Relaxed surfaces of Lu2SnO (Cmcm)

Miller indices refer to the conventional cell with roughly a = 4.0 Å, b = 13.1 Å, c = 6.6 Å. A slab's termination, or an adsorbate's site, needn't be the most stable one. Unless it was free, the lattice is the bulk crystal's, which may come from another functional.

A (130) slab (16 Lu, 8 O and 8 Sn atoms), relaxed in r2SCAN:
32
Lattice="6.582 0 0 0 8.9742 0 0 0 25.7287" pbc="T T F"
O 1.645 8.028 7.794
Sn 1.645 2.954 8.031
Lu 0.059 0.284 8.445
Lu 3.232 0.284 8.445
Lu 1.645 6.005 8.354
Sn 4.936 6.716 8.564
Lu 4.936 3.528 8.834
O 4.936 1.437 9.295
O 1.645 5.674 10.484
Sn 1.645 0.464 11.155
Lu 1.645 3.581 11.224
Lu 3.313 6.794 11.348
Lu 6.56 6.794 11.348
Lu 4.936 0.963 11.506
Sn 4.936 4.167 11.735
O 4.936 7.881 12.332
O 1.645 3.247 13.397
Sn 1.645 6.961 13.994
Lu 1.645 1.191 14.222
Lu 0.022 4.334 14.381
Lu 3.269 4.334 14.381
Lu 4.936 7.548 14.505
Sn 4.936 1.69 14.574
O 4.936 5.454 15.244
O 1.645 0.717 16.433
Lu 1.645 7.6 16.895
Sn 1.645 4.413 17.164
Lu 3.35 1.871 17.283
Lu 6.523 1.871 17.283
Lu 4.936 5.124 17.374
Sn 4.936 8.174 17.698
O 4.936 3.101 17.934

A (150) slab (20 Lu, 10 O and 10 Sn atoms), relaxed in r2SCAN:
40
Lattice="6.582 0 0 0 11.6164 0 0 0 26.5016" pbc="T T F"
O 1.645 11.133 7.75
Lu 1.645 9.12 7.85
Sn 4.936 9.571 8.19
Lu 0.044 0.452 8.779
Lu 3.247 0.452 8.779
Sn 1.645 3.083 9.044
O 1.645 7.974 9.654
O 4.936 1.261 9.946
Lu 4.936 3.375 10.065
Lu 1.645 5.81 10.185
Sn 4.936 6.33 10.587
Lu 3.322 8.857 10.864
Lu 6.551 8.857 10.864
Sn 1.645 11.43 11.397
Lu 4.936 0.218 11.924
O 1.645 4.9 12.123
O 4.936 9.662 12.123
Lu 1.645 2.722 12.353
Sn 4.936 3.149 13.042
Lu 0 5.762 13.251
Lu 3.291 5.762 13.251
Sn 1.645 8.376 13.46
Lu 4.936 8.803 14.149
O 1.645 1.862 14.379
O 4.936 6.625 14.379
Lu 1.645 11.307 14.578
Sn 4.936 0.094 15.105
Lu 0.031 2.667 15.637
Lu 3.26 2.667 15.637
Sn 1.645 5.195 15.914
Lu 4.936 5.714 16.316
Lu 1.645 8.15 16.437
O 1.645 10.264 16.556
O 4.936 3.55 16.848
Sn 4.936 8.441 17.458
Lu 3.335 11.072 17.723
Lu 6.538 11.072 17.723
Sn 1.645 1.954 18.312
Lu 4.936 2.404 18.652
O 4.936 0.391 18.752
